Relaxed crystal structures

AsSe2 (P21), relaxed in rev-vdW-DF2:
{"group": "P2_1", "cell": {"a": 7.366, "b": 10.416, "c": 8.025, "beta": 105.84}, "sites": [["As", "2a", 0.0214, 0, 0.3756], ["As", "2a", 0.0782, 0.5061, 0.1542], ["As", "2a", 0.285, 0.2815, 0.9397], ["As", "2a", 0.3756, 0.2853, 0.4663], ["Se", "2a", 0.0371, 0.2721, 0.6478], ["Se", "2a", 0.0421, 0.2752, 0.1191], ["Se", "2a", 0.2517, 0.9892, 0.676], ["Se", "2a", 0.2683, 0.0104, 0.2037], ["Se", "2a", 0.3056, 0.5124, 0.9649], ["Se", "2a", 0.3104, 0.5128, 0.448], ["Se", "2a", 0.3852, 0.7793, 0.7088], ["Se", "2a", 0.4009, 0.7988, 0.2322]]}
